Relaxed structures: Fm-3m SrS(100) on R-3m CuGaO2(01-12)

2 cells of SrS(100) on 2 of CuGaO2(01-12), with [010] along [2-1-10]; the film is strained by −0.8% and −1.7% in the plane and +0.7% along its normal. The learned potential PET-MAD placed the film on the substrate, for up to three pairs of terminations. DFT then relaxed up to 6 Å on each side of the interface, with the rest of the substrate held and the rest of the film rigid, and the same atoms of each slab alone.

The interface (18 Cu, 18 Ga, 36 O, 12 S and 12 Sr atoms), relaxed in r2SCAN+rVV10:
96
Lattice="5.92 0 0 0 5.9763 0 0 0 51.2" pbc="T T F"
O 2.959 1.851 6.574
O 5.919 1.851 6.574
Cu 0.001 0.082 7.144
Cu 2.961 0.082 7.144
Ga 1.479 2.864 7.161
Ga 4.439 2.864 7.161
O 0.001 4.229 7.528
O 2.961 4.229 7.528
O 1.481 2.615 9.078
O 4.441 2.615 9.078
Ga 0 3.848 9.513
Ga 2.96 3.848 9.513
Cu 1.483 0.838 9.579
Cu 4.442 0.838 9.579
O 1.481 5.037 10.052
O 4.441 5.037 10.052
O 0 3.352 11.451
O 2.96 3.352 11.451
Cu 0 1.578 11.98
Cu 2.96 1.578 11.98
Ga 1.48 4.566 11.98
Ga 4.44 4.566 11.98
O 0 5.78 12.51
O 2.96 5.78 12.51
O 1.48 4.085 13.907
O 4.44 4.085 13.907
Cu 1.48 2.311 14.437
Cu 4.44 2.311 14.437
Ga 0 5.299 14.437
Ga 2.96 5.299 14.437
O 1.48 0.537 14.966
O 4.44 0.537 14.966
O 0 4.818 16.364
O 2.96 4.818 16.364
Ga 1.48 0.056 16.893
Ga 4.44 0.056 16.893
Cu 0 3.044 16.893
Cu 2.96 3.044 16.893
O 0 1.27 17.422
O 2.96 1.27 17.422
O 1.48 5.551 18.82
O 4.44 5.551 18.82
Ga 0 0.789 19.35
Ga 2.96 0.789 19.35
Cu 1.48 3.777 19.35
Cu 4.44 3.777 19.35
O 1.48 2.003 19.879
O 4.44 2.003 19.879
O 0 0.308 21.276
O 2.96 0.308 21.276
Ga 1.48 1.522 21.806
Ga 4.44 1.522 21.806
Cu 0 4.51 21.806
Cu 2.96 4.51 21.806
O 0.009 2.732 22.326
O 2.949 2.732 22.326
O 1.478 1.032 23.744
O 4.438 1.083 23.734
Cu 4.436 5.282 24.163
Ga 0.023 2.266 24.259
Ga 2.932 2.262 24.262
Cu 1.479 5.233 24.278
O 4.435 3.51 24.642
O 1.478 3.457 24.799
O 3.006 1.844 26.237
O 5.862 1.852 26.23
Ga 4.435 3.287 26.503
Cu 3.046 0.019 26.596
Cu 5.823 0.025 26.57
Ga 1.472 3.02 26.847
O 2.952 4.237 27.198
O 5.916 4.253 27.187
S 1.426 2.379 29.297
Sr 1.421 5.382 29.365
Sr 4.378 2.593 29.637
S 4.385 5.643 29.73
Sr 1.416 2.496 32.527
S 1.416 5.481 32.519
S 4.376 2.554 32.565
Sr 4.376 5.537 32.574
S 1.415 2.525 35.566
Sr 4.375 2.525 35.566
Sr 1.415 5.513 35.566
S 4.375 5.513 35.566
Sr 1.415 2.525 38.598
S 4.375 2.525 38.598
S 1.415 5.513 38.598
Sr 4.375 5.513 38.598
S 1.419 2.529 41.614
Sr 4.379 2.528 41.631
Sr 1.419 5.516 41.631
S 4.379 5.517 41.614
Sr 1.419 2.526 44.585
S 4.379 2.527 44.63
S 1.419 5.516 44.63
Sr 4.379 5.514 44.585

The strained slab of Fm-3m SrS(100) alone (12 S and 12 Sr atoms), relaxed in r2SCAN+rVV10:
24
Lattice="5.92 0 0 0 5.9763 0 0 0 28.8" pbc="T T F"
S 1.4 2.541 6.853
Sr 4.36 2.539 6.898
Sr 1.4 5.527 6.898
S 4.36 5.529 6.853
Sr 1.398 2.54 9.85
S 4.357 2.541 9.868
S 1.397 5.529 9.868
Sr 4.358 5.528 9.85
S 1.397 2.539 12.883
Sr 4.356 2.539 12.883
Sr 1.397 5.527 12.883
S 4.356 5.527 12.883
Sr 1.397 2.539 15.915
S 4.356 2.539 15.915
S 1.397 5.527 15.915
Sr 4.356 5.527 15.915
S 1.401 2.543 18.931
Sr 4.361 2.542 18.948
Sr 1.401 5.53 18.948
S 4.361 5.531 18.931
Sr 1.4 2.54 21.902
S 4.361 2.542 21.947
S 1.401 5.53 21.947
Sr 4.36 5.528 21.902
